Relaxed structures from a DFT study of HexSH adsorbed on α-cristobalite SiO2(101) with 2.4 OSiMe3 and 2.4 OH per nm²

They can include metastable forms and reference structures, such as a clean host or a free molecule. Learned potentials proposed many of the starting structures, and made any amorphous part.

A slab (C18H62O64SSi36), relaxed in r2SCAN+rVV10 with the first 40 atoms held:
181
Lattice="12.8567 0 0 -2.0524 12.6918 0 0 0 36" pbc="T T F"
H 7.08 2.814 5
H 3.353 5.987 5
H -0.375 9.16 5
H 8.755 12.333 5
H 1.73 0.184 5.474
H 10.859 3.357 5.474
H 7.132 6.53 5.474
H 3.405 9.703 5.474
O 5.86 1.102 6.332
O 2.133 4.275 6.332
O 11.262 7.448 6.332
O 7.535 10.621 6.332
Si 6.589 2.542 6.355
Si 2.862 5.715 6.355
Si -0.866 8.888 6.355
Si 8.264 12.061 6.355
Si 2.254 0.294 6.843
O 9.267 0.518 6.773
Si 11.383 3.467 6.843
O 5.539 3.691 6.773
Si 7.656 6.64 6.843
O 1.812 6.864 6.773
Si 3.929 9.813 6.843
O 10.941 10.037 6.773
O 0 2.816 6.898
O 9.129 5.989 6.898
O 5.402 9.162 6.898
O 1.675 12.335 6.898
Si 5.232 0.017 7.345
O 2.383 1.84 7.29
Si 1.505 3.19 7.345
O 11.512 5.013 7.29
Si 10.634 6.363 7.345
O 7.785 8.186 7.29
Si 6.907 9.536 7.345
O 4.058 11.358 7.29
O 7.806 2.577 7.414
O 4.078 5.75 7.414
O 0.351 8.923 7.414
O 9.48 12.096 7.414
Si 9.104 1.723 7.835
Si 5.376 4.892 7.846
Si 1.648 8.067 7.837
O 10.411 2.671 7.866
O 6.682 5.845 7.866
O 2.956 9.015 7.866
Si 10.779 11.235 7.856
O -0.775 12.192 7.865
O 5.257 0.615 8.845
O 1.524 3.808 8.846
O 10.679 7.006 8.826
O 6.938 10.158 8.843
O 8.884 1.13 9.313
O 5.181 4.299 9.333
O 1.421 7.465 9.312
O 10.604 10.64 9.349
O 9.6 5.075 10.205
O 5.829 8.253 10.239
Si 4.823 0.208 10.349
O 0.502 1.893 10.299
Si 10.239 6.559 10.31
Si 6.483 9.727 10.332
O 2.112 11.426 10.323
Si 1.124 3.383 10.353
O 11.098 0.602 10.661
O 7.372 3.773 10.734
O 3.621 6.899 10.665
Si 9.598 1.178 10.756
Si 5.866 4.346 10.796
Si 2.133 7.515 10.758
Si -1.628 10.671 10.845
O 3.738 1.273 10.886
O 9.123 7.574 10.883
O -0.122 10.091 10.857
O 5.384 10.757 10.919
O 0.007 4.385 10.964
O 6.117 0.279 11.312
Si 12.556 0.898 11.293
O 9.682 2.687 11.338
O 2.406 3.468 11.328
Si 8.87 4.081 11.255
O 11.514 6.602 11.295
Si 5.087 7.234 11.255
O 2.23 9.023 11.328
O 7.737 9.753 11.344
O 5.936 5.864 11.364
Si 1.387 10.411 11.361
O -1.571 12.186 11.418
O 8.73 0.255 11.742
O 4.994 3.436 11.795
O 1.262 6.604 11.757
O 10.313 9.754 11.809
Si 5.309 12.089 11.838
Si 3.637 2.558 11.856
Si -0.097 5.737 11.851
Si 8.973 8.854 11.867
O 12.473 1.519 12.795
O 8.913 4.706 12.751
O 5.023 7.842 12.76
H 12.097 2.399 12.896
H 8.478 5.552 12.897
H 4.613 8.705 12.879
O 1.45 11.022 12.852
O 3.394 2.092 13.373
O -0.311 5.384 13.408
O 8.698 8.319 13.351
H -0.057 8.47 13.42
H 0.63 11.173 13.361
O 5.13 11.703 13.389
H 7.647 2.137 13.582
H 11.117 8.181 13.859
H 5.963 1.759 13.95
H 3.905 5.08 14.138
C -0.714 8.106 14.214
H 9.872 0.44 14.302
C 6.982 1.707 14.337
H 6.359 9.872 14.315
H 0.998 3.764 14.436
H 6.827 6.035 14.368
H 1.007 0.169 14.484
H 2.216 6.873 14.511
S -1.241 11.538 14.63
H 5.284 4.11 14.653
Si -0.197 6.399 14.73
Si 5.436 12.649 14.731
Si 3.234 2.791 14.867
C 4.245 4.356 14.883
Si 8.047 8.12 14.861
H 0.856 2.144 15.089
H 8.414 5.626 15.051
C 7.585 6.332 15.098
H 5.626 8.501 15.141
H -0.596 8.791 15.057
C 6.51 9.139 15.107
C 7.261 12.655 15.111
H 7.049 2.348 15.221
C 1.42 3.076 15.168
C 1.558 6.566 15.328
H 7.676 11.657 15.256
H 10.534 5.59 15.7
H 1.967 5.661 15.772
H 3.384 11.82 15.796
H 3.522 0.589 15.938
H 4.224 4.849 15.858
H 9.598 9.708 15.918
H 9.501 0.537 16.023
C 11.572 5.639 16.035
C 3.874 1.601 16.145
H 7.122 6.227 16.084
H 1.593 7.355 16.086
H 10.211 8.06 16.116
C 9.309 8.671 16.113
H 6.578 9.678 16.055
C 4.427 11.903 16.105
H 4.962 1.573 16.169
H 1.246 3.486 16.166
H 11.898 4.617 16.243
H 4.781 10.9 16.348
C -0.62 11.39 16.346
H 0.471 11.366 16.327
H 9.706 12.317 16.588
H -0.96 10.404 16.672
H 1.221 0.759 16.877
H 11.602 6.199 16.972
H 4.465 12.506 17.015
H 3.522 1.881 17.141
H 8.866 8.629 17.111
C -1.125 12.48 17.285
C 10.228 12.453 17.541
H 7.864 11.012 17.66
H 11.962 0.737 17.922
H 10.201 10.402 18.227
H -0.588 12.376 18.236
C 9.793 11.374 18.527
C 8.279 11.255 18.645
H 7.86 12.232 18.913
H 8.231 9.222 19.401
H 10.221 11.592 19.514
H 6.755 10.134 19.72
C 7.842 10.21 19.662
H 8.215 10.453 20.659

A slab (C18H62O64SSi36), relaxed in r2SCAN+rVV10 with the first 40 atoms held:
181
Lattice="12.8567 0 0 -2.0524 12.6918 0 0 0 36" pbc="T T F"
H 7.08 2.814 5
H 3.353 5.987 5
H -0.375 9.16 5
H 8.755 12.333 5
H 1.73 0.184 5.474
H 10.859 3.357 5.474
H 7.132 6.53 5.474
H 3.405 9.703 5.474
O 5.86 1.102 6.332
O 2.133 4.275 6.332
O 11.262 7.448 6.332
O 7.535 10.621 6.332
Si 6.589 2.542 6.355
Si 2.862 5.715 6.355
Si -0.866 8.888 6.355
Si 8.264 12.061 6.355
Si 2.254 0.294 6.843
O 9.267 0.518 6.773
Si 11.383 3.467 6.843
O 5.539 3.691 6.773
Si 7.656 6.64 6.843
O 1.812 6.864 6.773
Si 3.929 9.813 6.843
O 10.941 10.037 6.773
O 0 2.816 6.898
O 9.129 5.989 6.898
O 5.402 9.162 6.898
O 1.675 12.335 6.898
Si 5.232 0.017 7.345
O 2.383 1.84 7.29
Si 1.505 3.19 7.345
O 11.512 5.013 7.29
Si 10.634 6.363 7.345
O 7.785 8.186 7.29
Si 6.907 9.536 7.345
O 4.058 11.358 7.29
O 7.806 2.577 7.414
O 4.078 5.75 7.414
O 0.351 8.923 7.414
O 9.48 12.096 7.414
Si 9.103 1.724 7.833
Si 5.377 4.892 7.847
Si 1.648 8.067 7.84
O 10.412 2.669 7.867
O 6.682 5.845 7.865
O 2.956 9.015 7.866
Si 10.779 11.235 7.853
O -0.775 12.192 7.866
O 5.26 0.617 8.842
O 1.536 3.811 8.842
O 10.687 6.999 8.829
O 6.934 10.154 8.848
O 8.865 1.136 9.31
O 5.185 4.303 9.337
O 1.425 7.472 9.32
O 10.597 10.638 9.343
O 9.583 5.076 10.2
O 5.806 8.263 10.245
Si 4.822 0.221 10.346
O 0.497 1.9 10.287
Si 1.12 3.392 10.345
Si 10.229 6.556 10.31
Si 6.476 9.73 10.34
O 2.109 11.439 10.334
O 11.089 0.608 10.621
Si 9.59 1.184 10.745
O 3.604 6.908 10.705
O 7.361 3.777 10.764
Si 5.857 4.357 10.807
Si 2.116 7.528 10.776
Si -1.639 10.673 10.838
O 3.739 1.294 10.866
O -0.001 4.403 10.929
O 9.111 7.578 10.864
O -0.128 10.108 10.855
O 5.385 10.765 10.935
O 6.118 0.296 11.305
Si 12.54 0.904 11.265
O 9.681 2.691 11.333
O 2.387 3.473 11.338
Si 8.867 4.084 11.262
O 11.488 6.594 11.318
Si 5.078 7.247 11.273
O 2.216 9.037 11.343
O 5.929 5.877 11.369
O 7.727 9.743 11.359
Si 1.376 10.428 11.371
O -1.595 12.19 11.411
O 8.734 0.26 11.739
O 4.973 3.457 11.805
O 1.232 6.624 11.772
O 10.31 9.749 11.8
Si 5.307 12.106 11.841
Si 3.625 2.564 11.855
Si -0.11 5.731 11.851
Si 8.973 8.846 11.865
O 12.427 1.524 12.767
O 8.935 4.71 12.758
O 5.04 7.858 12.778
H 12.076 2.414 12.87
H 8.482 5.544 12.916
H 4.609 8.709 12.907
O 1.432 11.04 12.861
O 8.731 8.293 13.35
O 3.38 2.065 13.358
O -0.31 5.312 13.392
H 0.624 11.244 13.363
O 5.123 11.752 13.399
H 7.516 2.195 13.504
H -0.053 8.383 13.628
H 11.085 8.086 13.9
H 5.869 1.768 13.964
H 3.74 5.031 14.222
H 6.642 6.14 14.154
H 6.436 9.911 14.161
H -1.799 12.666 14.152
H 9.815 0.793 14.281
C 6.905 1.762 14.301
C -0.782 7.98 14.338
H 0.883 3.525 14.449
S -1.414 11.448 14.579
Si 7.499 0.044 14.71
H 5.166 4.118 14.709
Si -0.31 6.238 14.782
H 2.105 6.753 14.805
Si 8.005 8.098 14.828
Si 3.18 2.695 14.876
C 4.116 4.304 14.946
C 9.334 0.152 15.025
H 8.109 5.587 14.998
C 7.342 6.363 14.964
H 7.791 11.88 15.006
H 0.872 1.892 15.113
C 6.612 9.308 15.051
H 6.993 2.428 15.165
C 1.355 2.869 15.182
H -0.741 8.614 15.228
H 5.681 8.789 15.285
H 10.371 5.308 15.507
C 1.389 6.362 15.532
H 3.62 0.46 15.815
H 4.071 4.768 15.934
H 1.776 5.423 15.92
C 11.377 5.356 15.93
H 6.77 6.289 15.894
H 6.836 9.988 15.874
H 3.502 11.792 15.89
H 9.508 0.601 16.008
H 9.747 9.385 15.994
C 3.869 1.483 16.109
H 11.722 4.328 16.071
H 4.952 1.547 16.191
H 1.157 3.267 16.18
H 10.043 7.657 16.208
C 9.266 8.418 16.16
C 4.544 11.983 16.153
C -1.253 11.874 16.345
H 11.928 0.451 16.356
H 1.348 7.075 16.361
H 4.992 11.033 16.444
H -0.473 12.626 16.458
H -0.896 10.959 16.825
H 11.317 5.827 16.914
H 9.57 11.512 16.908
C 10.291 12.332 16.963
H 4.557 12.644 17.023
H 3.449 1.663 17.102
H 8.762 8.449 17.131
H 1.281 1.475 18.032
H -0.302 2.214 17.951
C 12.498 0.119 18.407
C 0.298 1.491 18.516
H 11.509 0.164 18.875
H -1.835 12.076 18.983
H 2.096 3.356 19.54
H 0.501 4.101 19.464
C 0.464 1.988 19.945
C 1.106 3.368 20.003
H 12.342 2.012 20.436
H 1.071 1.272 20.51
H 1.222 3.72 21.029

A slab (C18H62O64SSi36), relaxed in r2SCAN+rVV10 with the first 40 atoms held:
181
Lattice="12.8567 0 0 -2.0524 12.6918 0 0 0 36" pbc="T T F"
H 7.08 2.814 5
H 3.353 5.987 5
H -0.375 9.16 5
H 8.755 12.333 5
H 1.73 0.184 5.474
H 10.859 3.357 5.474
H 7.132 6.53 5.474
H 3.405 9.703 5.474
O 5.86 1.102 6.332
O 2.133 4.275 6.332
O 11.262 7.448 6.332
O 7.535 10.621 6.332
Si 6.589 2.542 6.355
Si 2.862 5.715 6.355
Si -0.866 8.888 6.355
Si 8.264 12.061 6.355
Si 2.254 0.294 6.843
O 9.267 0.518 6.773
Si 11.383 3.467 6.843
O 5.539 3.691 6.773
Si 7.656 6.64 6.843
O 1.812 6.864 6.773
Si 3.929 9.813 6.843
O 10.941 10.037 6.773
O 0 2.816 6.898
O 9.129 5.989 6.898
O 5.402 9.162 6.898
O 1.675 12.335 6.898
Si 5.232 0.017 7.345
O 2.383 1.84 7.29
Si 1.505 3.19 7.345
O 11.512 5.013 7.29
Si 10.634 6.363 7.345
O 7.785 8.186 7.29
Si 6.907 9.536 7.345
O 4.058 11.358 7.29
O 7.806 2.577 7.414
O 4.078 5.75 7.414
O 0.351 8.923 7.414
O 9.48 12.096 7.414
Si 9.103 1.723 7.832
Si 5.377 4.892 7.847
Si 1.648 8.068 7.839
O 10.411 2.669 7.867
O 6.681 5.846 7.865
O 2.956 9.016 7.866
Si 10.778 11.235 7.856
O -0.775 12.191 7.866
O 5.264 0.604 8.848
O 1.536 3.809 8.844
O 10.688 7.008 8.824
O 6.935 10.159 8.844
O 8.862 1.132 9.307
O 5.188 4.3 9.336
O 1.423 7.476 9.319
O 10.596 10.645 9.351
O 9.572 5.092 10.188
O 5.793 8.28 10.242
O 0.495 1.903 10.295
Si 1.118 3.396 10.348
Si 10.225 6.569 10.303
Si 6.47 9.744 10.336
Si 4.819 0.226 10.355
O 2.087 11.453 10.36
O 11.085 0.602 10.615
Si 9.591 1.19 10.739
O 3.602 6.912 10.703
O 7.363 3.779 10.769
Si 5.861 4.365 10.805
Si 2.114 7.531 10.775
O 9.111 7.599 10.85
O 3.744 1.316 10.856
O -0.006 4.405 10.928
O -0.141 10.11 10.873
Si -1.651 10.679 10.851
O 5.384 10.789 10.922
O 6.106 0.298 11.328
Si 12.531 0.907 11.267
O 9.695 2.702 11.309
O 2.384 3.481 11.343
Si 8.873 4.091 11.253
O 11.484 6.601 11.307
Si 5.076 7.254 11.267
O 2.21 9.041 11.345
O 5.937 5.89 11.351
O 7.718 9.756 11.358
Si 1.363 10.425 11.386
O -1.599 12.196 11.426
O 8.728 0.285 11.744
O 4.973 3.479 11.811
Si -0.117 5.736 11.846
O 1.229 6.624 11.766
O 10.292 9.766 11.819
Si 5.31 12.117 11.847
Si 3.629 2.579 11.855
Si 8.958 8.853 11.866
O 8.957 4.71 12.75
O 12.399 1.527 12.767
O 5.038 7.853 12.777
H 12.066 2.425 12.87
H 8.501 5.54 12.923
H 4.61 8.704 12.916
O 1.424 10.992 12.898
O 8.694 8.278 13.337
O 3.397 2.065 13.353
O -0.323 5.33 13.388
H 0.649 11.335 13.359
O 5.151 11.74 13.403
H -0.083 8.398 13.514
H 7.642 2.197 13.616
H 11.071 8.093 13.868
H 5.975 1.762 13.992
H 6.658 6.057 14.132
H -1.962 12.633 14.111
H 6.394 9.87 14.213
H 9.909 0.587 14.269
H 3.862 4.987 14.321
C -0.777 8.015 14.269
C 6.999 1.734 14.369
H 0.963 3.664 14.427
H 2.139 6.796 14.679
Si 5.503 12.685 14.736
H 5.234 4.008 14.833
Si -0.279 6.293 14.754
Si 7.979 8.046 14.817
H 0.834 1.987 14.935
Si 3.179 2.662 14.883
C 7.351 6.297 14.943
S -1.528 11.627 14.89
C 4.183 4.224 15.035
H 8.131 5.535 14.985
C 9.394 0.036 15.06
C 1.358 2.924 15.124
H -0.708 8.688 15.127
C 6.558 9.219 15.071
H 7.802 11.741 15.128
H 7.051 2.361 15.264
H 5.629 8.674 15.253
C 1.446 6.425 15.44
H 10.428 5.381 15.571
H 3.399 0.386 15.789
H 1.839 5.489 15.831
H 6.776 6.218 15.87
H 6.755 9.851 15.937
H 3.518 11.782 15.88
H 9.582 0.56 16.003
H 4.115 4.66 16.035
C 11.445 5.444 15.962
H 9.682 9.378 15.958
H 4.855 1.323 16.132
C 3.768 1.372 16.085
H 1.126 3.248 16.142
H 11.797 4.422 16.126
C 9.246 8.391 16.13
H 10.057 7.667 16.154
C 4.563 11.938 16.157
H 12.355 0.531 16.346
H 1.44 7.152 16.258
H 4.975 10.972 16.448
C -1.748 12.505 16.492
H 1.216 0.367 16.719
H 11.413 5.947 16.931
H -0.969 9.863 16.873
H 4.586 12.591 17.033
H 3.401 1.584 17.093
H 8.766 8.397 17.113
H 1.46 9.374 17.328
H 9.77 11.108 17.406
C 10.756 11.535 17.61
H 0.669 11.663 17.648
C -1.089 10.413 17.814
C 1.296 9.74 18.348
C 0.279 10.874 18.301
H 3.053 11.004 18.416
H -1.499 9.689 18.526
H 10.663 12.116 18.535
H 0.876 8.898 18.912
H 3.353 9.348 18.942
C 2.624 10.161 18.961
H 0.18 11.323 19.297
H 2.494 10.468 20.002

A slab (C18H62O64SSi36), relaxed in r2SCAN+rVV10 with the first 40 atoms held:
181
Lattice="12.8567 0 0 -2.0524 12.6918 0 0 0 36" pbc="T T F"
H 7.08 2.814 5
H 3.353 5.987 5
H -0.375 9.16 5
H 8.755 12.333 5
H 1.73 0.184 5.474
H 10.859 3.357 5.474
H 7.132 6.53 5.474
H 3.405 9.703 5.474
O 5.86 1.102 6.332
O 2.133 4.275 6.332
O 11.262 7.448 6.332
O 7.535 10.621 6.332
Si 6.589 2.542 6.355
Si 2.862 5.715 6.355
Si -0.866 8.888 6.355
Si 8.264 12.061 6.355
Si 2.254 0.294 6.843
O 9.267 0.518 6.773
Si 11.383 3.467 6.843
O 5.539 3.691 6.773
Si 7.656 6.64 6.843
O 1.812 6.864 6.773
Si 3.929 9.813 6.843
O 10.941 10.037 6.773
O 0 2.816 6.898
O 9.129 5.989 6.898
O 5.402 9.162 6.898
O 1.675 12.335 6.898
Si 5.232 0.017 7.345
O 2.383 1.84 7.29
Si 1.505 3.19 7.345
O 11.512 5.013 7.29
Si 10.634 6.363 7.345
O 7.785 8.186 7.29
Si 6.907 9.536 7.345
O 4.058 11.358 7.29
O 7.806 2.577 7.414
O 4.078 5.75 7.414
O 0.351 8.923 7.414
O 9.48 12.096 7.414
Si 9.106 1.72 7.846
Si 5.375 4.892 7.846
Si 1.648 8.072 7.832
O 10.41 2.673 7.866
O 6.683 5.842 7.866
O 2.958 9.015 7.865
Si 10.776 11.234 7.851
O -0.774 12.188 7.865
O 5.284 0.638 8.837
O 10.688 6.997 8.829
O 6.99 10.153 8.836
O 1.48 3.783 8.864
O 8.919 1.129 9.335
O 5.153 4.308 9.333
O 1.408 7.495 9.312
O 10.572 10.623 9.332
O 9.594 5.08 10.223
O 5.864 8.229 10.202
O 2.034 11.438 10.186
Si 4.791 0.197 10.309
Si 10.235 6.564 10.313
Si 6.503 9.71 10.306
O 0.417 1.921 10.371
Si 1.077 3.393 10.388
O 3.613 6.951 10.637
O 7.34 3.8 10.716
Si 2.126 7.558 10.75
O 11.05 0.594 10.846
Si 9.551 1.181 10.822
Si 5.83 4.353 10.799
O -0.142 10.059 10.797
Si -1.639 10.671 10.815
O 5.374 10.751 10.801
O 3.705 1.254 10.859
O 9.116 7.596 10.856
O 0.008 4.431 11.031
Si 5.08 7.259 11.236
O 6.032 0.19 11.34
O 2.387 3.456 11.335
Si 8.827 4.105 11.267
O 11.49 6.623 11.322
O 2.217 9.069 11.334
Si 1.357 10.44 11.271
O -1.528 12.189 11.348
Si 12.548 0.886 11.39
O 9.605 2.697 11.391
O 5.877 5.863 11.387
O 7.714 9.749 11.37
O 1.258 6.653 11.746
O 8.629 0.26 11.77
Si 3.615 2.536 11.84
O 4.974 3.41 11.786
O 10.298 9.785 11.807
Si 5.261 12.013 11.804
Si -0.101 5.794 11.894
Si 8.974 8.86 11.862
O 8.828 4.769 12.749
O 5.005 7.915 12.716
H 8.487 5.665 12.841
H 4.671 8.813 12.816
O 1.414 11.1 12.755
O 12.612 1.414 12.909
H 1.008 11.965 12.877
H 0.095 8.683 13.19
O 3.388 2.006 13.343
O 8.729 8.287 13.338
O 5.087 11.438 13.297
H 11.88 1.863 13.371
O -0.276 5.584 13.489
H 7.499 1.784 13.828
H 5.773 1.408 13.918
H 11.362 8.392 13.876
H 2.566 6.874 14.002
C -0.427 8.379 14.098
H 4.198 4.883 14.277
C 6.725 1.313 14.441
H 1.108 3.841 14.361
H 10.771 3.994 14.588
H 6.285 9.553 14.604
Si 0.163 6.71 14.657
H 7.57 12.414 14.682
S 10.326 2.745 14.817
H 5.46 3.769 14.79
Si 5.114 12.227 14.765
Si 3.251 2.663 14.866
C 2.003 6.758 14.929
Si 8.331 8.198 14.943
H -0.224 9.145 14.851
C 4.439 4.095 14.994
H 5.885 7.879 14.96
H 0.859 2.267 15.099
C 1.484 3.162 15.126
H 7.684 5.809 15.099
H 9.435 5.96 15.093
C 6.561 8.694 15.216
H 6.668 1.886 15.369
H 2.366 5.866 15.439
H 9.552 10.299 15.437
H 2.911 11.305 15.355
C 8.516 6.418 15.463
C 6.841 12.198 15.469
H 2.238 7.619 15.564
C 3.899 11.298 15.822
H 3.009 0.45 15.931
C 9.471 9.315 15.908
H 4.218 10.256 15.909
H 7.114 11.258 15.945
H 4.417 4.539 15.993
H 10.477 8.905 15.992
H 4.667 1.024 16.124
C 3.624 1.335 16.116
H 1.368 3.641 16.103
H 8.975 0.299 16.216
C -0.635 6.211 16.264
H 11.14 6.337 16.261
H 6.405 8.957 16.267
C 10.964 2.575 16.52
H 12.022 2.83 16.516
H -0.412 5.171 16.511
H 8.516 6.342 16.554
H 10.893 1.507 16.735
H 8.278 2.814 16.8
H 3.807 11.705 16.831
H 9.084 9.462 16.92
H 3.376 1.701 17.117
H -0.234 6.832 17.07
H 10.215 4.451 17.223
C 10.198 3.408 17.545
H 6.83 1.035 17.654
C 8.758 2.962 17.775
H 9.279 0.908 18.216
H 8.202 3.769 18.264
H 10.75 3.368 18.492
C 8.629 1.696 18.615
C 7.201 1.17 18.677
H 5.631 11.77 18.965
H 6.555 1.929 19.131
C 5.03 12.551 19.439
H 3.998 12.198 19.479
H 8.992 1.894 19.631
H 5.384 12.66 20.467

A slab (C12H48O64Si36), relaxed in r2SCAN+rVV10 with the first 40 atoms held:
160
Lattice="12.8567 0 0 -2.0524 12.6918 0 0 0 29" pbc="T T F"
H 7.08 2.814 5
H 3.353 5.987 5
H -0.375 9.16 5
H 8.755 12.333 5
H 1.73 0.184 5.474
H 10.859 3.357 5.474
H 7.132 6.53 5.474
H 3.405 9.703 5.474
O 5.86 1.102 6.332
O 2.133 4.275 6.332
O 11.262 7.448 6.332
O 7.535 10.621 6.332
Si 6.589 2.542 6.355
Si 2.862 5.715 6.355
Si -0.866 8.888 6.355
Si 8.264 12.061 6.355
Si 2.254 0.294 6.843
O 9.267 0.518 6.773
Si 11.383 3.467 6.843
O 5.539 3.691 6.773
Si 7.656 6.64 6.843
O 1.812 6.864 6.773
Si 3.929 9.813 6.843
O 10.941 10.037 6.773
O 0 2.816 6.898
O 9.129 5.989 6.898
O 5.402 9.162 6.898
O 1.675 12.335 6.898
Si 5.232 0.017 7.345
O 2.383 1.84 7.29
Si 1.505 3.19 7.345
O 11.512 5.013 7.29
Si 10.634 6.363 7.345
O 7.785 8.186 7.29
Si 6.907 9.536 7.345
O 4.058 11.358 7.29
O 7.806 2.577 7.414
O 4.078 5.75 7.414
O 0.351 8.923 7.414
O 9.48 12.096 7.414
Si 9.104 1.722 7.834
Si 5.376 4.891 7.848
Si 1.649 8.069 7.84
O 10.411 2.671 7.866
O 6.681 5.845 7.866
O 2.957 9.016 7.865
Si 10.778 11.235 7.854
O -0.774 12.19 7.865
O 5.281 0.633 8.837
O 1.524 3.801 8.85
O 10.677 6.999 8.829
O 6.935 10.149 8.848
O 8.877 1.122 9.308
O 5.181 4.295 9.335
O 1.43 7.486 9.324
O 10.585 10.64 9.345
O 9.59 5.073 10.212
O 2.107 11.413 10.24
Si 4.831 0.191 10.321
O 0.476 1.89 10.296
Si 10.238 6.553 10.315
O 5.86 8.232 10.261
Si 6.5 9.714 10.342
Si 1.113 3.373 10.355
O 11.086 0.571 10.653
Si 9.592 1.164 10.75
O 7.365 3.762 10.748
O 3.623 6.932 10.686
Si 5.855 4.326 10.804
Si 2.128 7.528 10.777
O -0.118 10.096 10.796
Si -1.626 10.67 10.83
O 3.726 1.229 10.872
O 9.128 7.574 10.888
O 5.393 10.732 10.938
O 0.012 4.386 10.969
O 6.098 0.236 11.318
Si 12.541 0.884 11.29
O 9.687 2.676 11.323
O 2.398 3.431 11.332
Si 8.869 4.068 11.259
O 11.515 6.596 11.296
Si 5.096 7.229 11.278
O 7.758 9.757 11.348
Si 1.383 10.426 11.306
O 5.91 5.839 11.387
O 2.204 9.033 11.373
O -1.558 12.184 11.404
O 8.714 0.254 11.738
Si 3.627 2.515 11.847
O 4.983 3.394 11.787
O 1.262 6.603 11.763
O 10.335 9.752 11.81
Si 5.308 12.07 11.849
Si -0.097 5.735 11.861
Si 8.991 8.854 11.875
O 12.439 1.49 12.791
O 8.921 4.676 12.761
O 5.049 7.834 12.783
O 1.424 11.062 12.798
H 12.061 2.368 12.903
H 8.459 5.502 12.933
H 4.664 8.706 12.914
H 1.082 11.952 12.927
O 3.382 1.984 13.345
O -0.313 5.383 13.415
O 8.728 8.328 13.363
O 5.137 11.698 13.403
H 0.005 8.466 13.482
H 7.641 2.149 13.638
H 11.163 8.179 13.855
H 5.961 1.726 13.972
H 3.848 4.936 14.218
H 9.889 0.406 14.264
H 6.808 6.057 14.324
C -0.683 8.104 14.251
H 6.401 9.876 14.3
C 6.975 1.689 14.374
H 0.909 3.583 14.411
H 2.227 6.782 14.596
H 5.222 3.963 14.739
Si -0.207 6.378 14.755
Si 5.46 12.636 14.75
Si 3.161 2.632 14.866
C 4.175 4.193 14.949
Si 8.067 8.112 14.868
H 0.819 1.937 15.036
H 8.373 5.607 15.042
C 1.343 2.89 15.132
C 7.559 6.332 15.072
H -0.601 8.791 15.096
C 6.553 9.164 15.111
C 7.29 12.665 15.105
H 5.657 8.545 15.18
H 7.01 2.314 15.271
H 7.709 11.679 15.306
C 1.541 6.463 15.385
H 10.5 5.561 15.669
H 1.9 5.516 15.786
H 3.439 11.752 15.846
H 3.317 0.405 15.927
H 4.126 4.66 15.936
H 9.537 0.602 15.979
C 11.532 5.599 16.021
H 7.071 6.229 16.046
H 9.662 9.635 15.978
H 6.647 9.73 16.039
H 4.832 1.288 16.126
C 3.749 1.391 16.116
H 1.156 3.279 16.136
H 10.21 7.967 16.143
C 9.33 8.607 16.142
C 4.482 11.877 16.139
H 11.852 4.571 16.206
H 1.595 7.207 16.185
H 4.87 10.893 16.4
H 11.55 6.133 16.973
H 4.508 12.498 17.037
H 3.434 1.699 17.116
H 8.877 8.558 17.136
